Relaxed surfaces of Mn2FeOs5 (Amm2)

Miller indices refer to the conventional cell with roughly a = 4.3 Å, b = 5.4 Å, c = 9.2 Å. A slab's termination, or an adsorbate's site, needn't be the most stable one. Unless it was free, the lattice is the bulk crystal's, which may come from another functional.

A (100) slab (3 Fe, 6 Mn and 15 Os atoms, net moment 6.1 μB), relaxed in r2SCAN with the first 12 atoms held:
24
Lattice="5.3444 0 0 -2.5924 4.6736 0 0 0 25.0819" pbc="T T F"
Mn 2.738 1.535 5.787
Os 0.058 1.565 6.002
Os -1.256 3.886 6.015
Os 1.411 3.863 6.002
Mn 0 0 8.091
Os 2.704 0.039 8.06
Fe 1.356 2.349 8.063
Os 4.029 2.29 8.06
Mn 2.739 1.534 10.221
Os 0.062 1.555 10.221
Os -1.278 3.9 10.221
Os 1.422 3.865 10.221
Mn 5.321 0.014 12.321
Os 2.689 0.016 12.355
Os 4.042 2.314 12.355
Fe 1.342 2.357 12.356
Os 0.065 1.547 14.51
Mn 2.73 1.54 14.486
Os -1.299 3.912 14.493
Os 1.431 3.866 14.51
Os -1.269 2.319 16.555
Fe 1.374 2.338 16.609
Os 0.109 4.659 16.555
Mn -2.584 4.668 16.75

A (100) slab with N added as an adsorbate (9 Fe, 18 Mn, 1 N and 45 Os atoms, net moment 18.9 μB), relaxed in r2SCAN with the first 36 atoms held:
73
Lattice="-7.9368 4.6736 0 -0.1596 -9.3471 0 0 0 25.0819" pbc="T T F"
Mn -5.359 -3.139 5.787
Mn -7.951 1.535 5.787
Mn -2.607 1.535 5.787
Os -4.093 -5.484 6.002
Os -1.415 -5.461 6.015
Os -8.038 -3.108 6.002
Os -2.694 -3.108 6.002
Os -6.685 -0.81 6.002
Os -4.008 -0.787 6.015
Os -1.341 -0.81 6.002
Os -5.286 1.565 6.002
Os -6.6 3.886 6.015
Os -1.475 -7.057 8.06
Mn -2.752 -4.674 8.091
Os -5.393 -4.634 8.06
Os -4.067 -2.383 8.06
Fe -6.74 -2.325 8.063
Fe -1.396 -2.325 8.063
Os -7.985 0.039 8.06
Mn -5.344 0 8.091
Os -2.641 0.039 8.06
Mn 0 0 8.091
Os -6.66 2.29 8.06
Fe -3.988 2.349 8.063
Os -4.082 -5.482 10.221
Os -1.438 -5.447 10.221
Os -8.034 -3.119 10.221
Mn -5.358 -3.139 10.221
Os -2.69 -3.119 10.221
Os -6.674 -0.809 10.221
Os -4.03 -0.774 10.221
Os -1.33 -0.809 10.221
Mn -7.95 1.534 10.221
Mn -2.606 1.534 10.221
Os -5.282 1.555 10.221
Os -6.623 3.9 10.221
Mn -2.769 -4.663 12.321
Mn -5.367 0.018 12.329
Mn -0.027 0.011 12.329
Fe -4.161 -6.989 12.355
Os -1.453 -7.038 12.355
Os -5.411 -4.662 12.352
Os -4.052 -2.354 12.352
Fe -6.756 -2.316 12.353
Fe -1.411 -2.319 12.355
Os -7.991 0.012 12.355
Os -2.659 0.013 12.353
Os -6.646 2.318 12.353
Os -4.082 -5.484 14.512
Os -6.793 -5.424 14.501
Os -1.454 -5.438 14.482
Os -8.023 -3.126 14.522
Mn -5.347 -3.146 14.48
Os -2.689 -3.118 14.512
Os -6.663 -0.815 14.522
Os -4.056 -0.775 14.501
Os -1.332 -0.814 14.503
Mn -7.957 1.546 14.485
Mn -2.619 1.535 14.485
Os -5.279 1.559 14.504
Fe -4.13 -7.008 16.606
Os -1.427 -7.02 16.552
Os -5.416 -4.778 16.627
Os -3.953 -2.294 16.627
Fe -1.379 -2.337 16.606
Os -7.994 -0.021 16.551
Os -2.658 0.024 16.564
Os -6.655 2.313 16.564
Mn -2.71 -4.699 16.665
Fe -6.81 -2.285 16.716
Mn -0.057 -0.034 16.705
Mn -5.342 0.066 16.705
N -5.383 -3.124 17.592

A (100) slab with N added as an adsorbate (9 Fe, 18 Mn, 1 N and 45 Os atoms, net moment 17.5 μB), relaxed in r2SCAN with the first 36 atoms held:
73
Lattice="-7.9368 4.6736 0 -0.1596 -9.3471 0 0 0 25.0819" pbc="T T F"
Mn -5.359 -3.139 5.787
Mn -7.951 1.535 5.787
Mn -2.607 1.535 5.787
Os -4.093 -5.484 6.002
Os -1.415 -5.461 6.015
Os -8.038 -3.108 6.002
Os -2.694 -3.108 6.002
Os -6.685 -0.81 6.002
Os -4.008 -0.787 6.015
Os -1.341 -0.81 6.002
Os -5.286 1.565 6.002
Os -6.6 3.886 6.015
Os -1.475 -7.057 8.06
Mn -2.752 -4.674 8.091
Os -5.393 -4.634 8.06
Os -4.067 -2.383 8.06
Fe -6.74 -2.325 8.063
Fe -1.396 -2.325 8.063
Os -7.985 0.039 8.06
Mn -5.344 0 8.091
Os -2.641 0.039 8.06
Mn 0 0 8.091
Os -6.66 2.29 8.06
Fe -3.988 2.349 8.063
Os -4.082 -5.482 10.221
Os -1.438 -5.447 10.221
Os -8.034 -3.119 10.221
Mn -5.358 -3.139 10.221
Os -2.69 -3.119 10.221
Os -6.674 -0.809 10.221
Os -4.03 -0.774 10.221
Os -1.33 -0.809 10.221
Mn -7.95 1.534 10.221
Mn -2.606 1.534 10.221
Os -5.282 1.555 10.221
Os -6.623 3.9 10.221
Mn -0.182 -9.328 12.321
Mn -2.77 -4.663 12.341
Fe -6.754 -2.317 12.345
Mn -5.372 0.01 12.321
Os -1.463 -7.036 12.357
Os -5.403 -4.66 12.357
Os -4.05 -2.361 12.357
Fe -1.414 -2.315 12.354
Os -7.998 0.019 12.357
Os -2.657 0.02 12.356
Os -6.65 2.314 12.356
Fe -4.006 2.359 12.354
Mn -2.779 -7.802 14.48
Os -4.068 -5.479 14.526
Os -1.438 -5.447 14.47
Os -8.036 -3.123 14.516
Mn -5.373 -3.13 14.476
Os -2.686 -3.132 14.526
Os -6.671 -0.805 14.516
Os -4.048 -0.755 14.484
Os -1.319 -0.803 14.502
Mn -7.967 1.541 14.48
Os -5.282 1.543 14.502
Os -6.648 3.906 14.484
Os -2.659 -0.027 16.546
Os -6.611 2.338 16.546
Os -1.492 -7.093 16.605
Os -5.396 -4.671 16.557
Fe -6.681 -2.36 16.591
Os -4.037 -2.363 16.557
Fe -1.408 -2.282 16.606
Os -7.963 0.071 16.605
Fe -4.032 2.338 16.606
Mn -8.087 -4.676 16.739
Mn -2.778 -4.658 16.744
Mn -5.338 -0.008 16.74
N -1.342 -5.504 17.663

A (100) slab with O added as an adsorbate (9 Fe, 18 Mn, 1 O and 45 Os atoms, net moment 19.1 μB), relaxed in r2SCAN with the first 36 atoms held:
73
Lattice="-7.9368 4.6736 0 -0.1596 -9.3471 0 0 0 25.0819" pbc="T T F"
Mn -5.359 -3.139 5.787
Mn -7.951 1.535 5.787
Mn -2.607 1.535 5.787
Os -4.093 -5.484 6.002
Os -1.415 -5.461 6.015
Os -8.038 -3.108 6.002
Os -2.694 -3.108 6.002
Os -6.685 -0.81 6.002
Os -4.008 -0.787 6.015
Os -1.341 -0.81 6.002
Os -5.286 1.565 6.002
Os -6.6 3.886 6.015
Os -1.475 -7.057 8.06
Mn -2.752 -4.674 8.091
Os -5.393 -4.634 8.06
Os -4.067 -2.383 8.06
Fe -6.74 -2.325 8.063
Fe -1.396 -2.325 8.063
Os -7.985 0.039 8.06
Mn -5.344 0 8.091
Os -2.641 0.039 8.06
Mn 0 0 8.091
Os -6.66 2.29 8.06
Fe -3.988 2.349 8.063
Os -4.082 -5.482 10.221
Os -1.438 -5.447 10.221
Os -8.034 -3.119 10.221
Mn -5.358 -3.139 10.221
Os -2.69 -3.119 10.221
Os -6.674 -0.809 10.221
Os -4.03 -0.774 10.221
Os -1.33 -0.809 10.221
Mn -7.95 1.534 10.221
Mn -2.606 1.534 10.221
Os -5.282 1.555 10.221
Os -6.623 3.9 10.221
Mn -2.766 -4.665 12.323
Mn -5.366 0.014 12.328
Mn -0.022 0.012 12.328
Fe -4.156 -6.989 12.356
Os -1.451 -7.039 12.354
Os -5.406 -4.663 12.35
Os -4.049 -2.358 12.35
Fe -6.75 -2.319 12.351
Fe -1.408 -2.322 12.356
Os -7.989 0.009 12.354
Os -2.656 0.011 12.356
Os -6.642 2.317 12.356
Mn -2.767 -7.811 14.489
Os -4.079 -5.483 14.516
Os -6.784 -5.426 14.506
Os -1.444 -5.444 14.486
Os -8.017 -3.126 14.524
Mn -5.348 -3.145 14.479
Os -2.688 -3.121 14.516
Os -6.659 -0.82 14.524
Os -4.05 -0.783 14.506
Os -1.317 -0.819 14.497
Mn -7.953 1.535 14.489
Os -5.267 1.549 14.497
Fe -4.127 -7.007 16.605
Os -1.418 -7.027 16.561
Os -5.406 -4.78 16.618
Os -3.946 -2.301 16.618
Fe -1.378 -2.34 16.605
Os -7.984 -0.025 16.561
Os -2.649 -0.011 16.558
Os -6.619 2.322 16.558
Mn -2.701 -4.704 16.671
Fe -6.779 -2.302 16.682
Mn -0.048 -0.033 16.713
Mn -5.338 0.058 16.713
O -5.371 -3.131 17.739

A (100) slab with O added as an adsorbate (9 Fe, 18 Mn, 1 O and 45 Os atoms, net moment 17.7 μB), relaxed in r2SCAN with the first 36 atoms held:
73
Lattice="-7.9368 4.6736 0 -0.1596 -9.3471 0 0 0 25.0819" pbc="T T F"
Mn -5.359 -3.139 5.787
Mn -7.951 1.535 5.787
Mn -2.607 1.535 5.787
Os -4.093 -5.484 6.002
Os -1.415 -5.461 6.015
Os -8.038 -3.108 6.002
Os -2.694 -3.108 6.002
Os -6.685 -0.81 6.002
Os -4.008 -0.787 6.015
Os -1.341 -0.81 6.002
Os -5.286 1.565 6.002
Os -6.6 3.886 6.015
Os -1.475 -7.057 8.06
Mn -2.752 -4.674 8.091
Os -5.393 -4.634 8.06
Os -4.067 -2.383 8.06
Fe -6.74 -2.325 8.063
Fe -1.396 -2.325 8.063
Os -7.985 0.039 8.06
Mn -5.344 0 8.091
Os -2.641 0.039 8.06
Mn 0 0 8.091
Os -6.66 2.29 8.06
Fe -3.988 2.349 8.063
Os -4.082 -5.482 10.221
Os -1.438 -5.447 10.221
Os -8.034 -3.119 10.221
Mn -5.358 -3.139 10.221
Os -2.69 -3.119 10.221
Os -6.674 -0.809 10.221
Os -4.03 -0.774 10.221
Os -1.33 -0.809 10.221
Mn -7.95 1.534 10.221
Mn -2.606 1.534 10.221
Os -5.282 1.555 10.221
Os -6.623 3.9 10.221
Mn -0.179 -9.327 12.324
Mn -2.768 -4.664 12.337
Fe -6.755 -2.317 12.344
Mn -5.371 0.007 12.324
Os -1.461 -7.037 12.355
Os -5.401 -4.66 12.357
Os -4.049 -2.364 12.357
Fe -1.412 -2.316 12.353
Os -7.996 0.017 12.355
Os -2.655 0.021 12.353
Os -6.65 2.311 12.353
Fe -4.004 2.358 12.353
Mn -2.773 -7.798 14.488
Os -4.068 -5.478 14.523
Os -1.439 -5.447 14.475
Os -8.039 -3.125 14.521
Mn -5.377 -3.128 14.473
Os -2.687 -3.133 14.523
Os -6.671 -0.802 14.521
Os -4.043 -0.756 14.479
Os -1.316 -0.81 14.492
Mn -7.967 1.533 14.488
Os -5.275 1.543 14.492
Os -6.644 3.902 14.479
Os -5.395 -4.669 16.549
Os -4.038 -2.365 16.549
Os -2.645 0.004 16.539
Os -6.631 2.311 16.539
Os -1.487 -7.101 16.602
Fe -6.688 -2.356 16.59
Fe -1.413 -2.273 16.599
Os -7.953 0.071 16.603
Fe -4.042 2.337 16.599
Mn -8.082 -4.677 16.731
Mn -5.334 -0.011 16.731
Mn -2.771 -4.663 16.767
O -1.357 -5.496 17.788

A (100) slab with O added as an adsorbate (9 Fe, 18 Mn, 1 O and 45 Os atoms, net moment 18.1 μB), relaxed in r2SCAN with the first 36 atoms held:
73
Lattice="-7.9368 4.6736 0 -0.1596 -9.3471 0 0 0 25.0819" pbc="T T F"
Mn -5.359 -3.139 5.787
Mn -7.951 1.535 5.787
Mn -2.607 1.535 5.787
Os -4.093 -5.484 6.002
Os -1.415 -5.461 6.015
Os -8.038 -3.108 6.002
Os -2.694 -3.108 6.002
Os -6.685 -0.81 6.002
Os -4.008 -0.787 6.015
Os -1.341 -0.81 6.002
Os -5.286 1.565 6.002
Os -6.6 3.886 6.015
Os -1.475 -7.057 8.06
Mn -2.752 -4.674 8.091
Os -5.393 -4.634 8.06
Os -4.067 -2.383 8.06
Fe -6.74 -2.325 8.063
Fe -1.396 -2.325 8.063
Os -7.985 0.039 8.06
Mn -5.344 0 8.091
Os -2.641 0.039 8.06
Mn 0 0 8.091
Os -6.66 2.29 8.06
Fe -3.988 2.349 8.063
Os -4.082 -5.482 10.221
Os -1.438 -5.447 10.221
Os -8.034 -3.119 10.221
Mn -5.358 -3.139 10.221
Os -2.69 -3.119 10.221
Os -6.674 -0.809 10.221
Os -4.03 -0.774 10.221
Os -1.33 -0.809 10.221
Mn -7.95 1.534 10.221
Mn -2.606 1.534 10.221
Os -5.282 1.555 10.221
Os -6.623 3.9 10.221
Mn -0.179 -9.33 12.327
Os -1.464 -7.035 12.348
Mn -2.769 -4.663 12.331
Os -7.992 0.011 12.347
Mn -5.371 0.009 12.32
Os -5.406 -4.659 12.356
Os -4.054 -2.366 12.355
Fe -6.756 -2.323 12.36
Fe -1.406 -2.317 12.357
Os -2.657 0.012 12.352
Os -6.641 2.315 12.359
Fe -4 2.352 12.354
Mn -2.76 -7.811 14.487
Os -4.069 -5.488 14.503
Os -1.454 -5.46 14.504
Os -8.043 -3.118 14.472
Mn -5.373 -3.134 14.49
Os -2.686 -3.133 14.505
Os -6.668 -0.822 14.52
Os -4.056 -0.77 14.477
Os -1.314 -0.812 14.515
Mn -7.957 1.527 14.485
Os -5.269 1.536 14.504
Os -6.646 3.911 14.498
Os -5.356 -4.711 16.537
Os -2.69 -0.056 16.532
Os -7.972 0.063 16.548
Os -6.615 2.316 16.548
Os -1.497 -7.045 16.609
Os -4.022 -2.375 16.553
Fe -1.382 -2.328 16.6
Fe -3.954 2.325 16.597
Mn -2.715 -4.692 16.71
Fe -6.7 -2.348 16.674
Mn -7.919 4.654 16.744
Mn -5.342 -0.01 16.756
O -8.057 -3.095 17.809
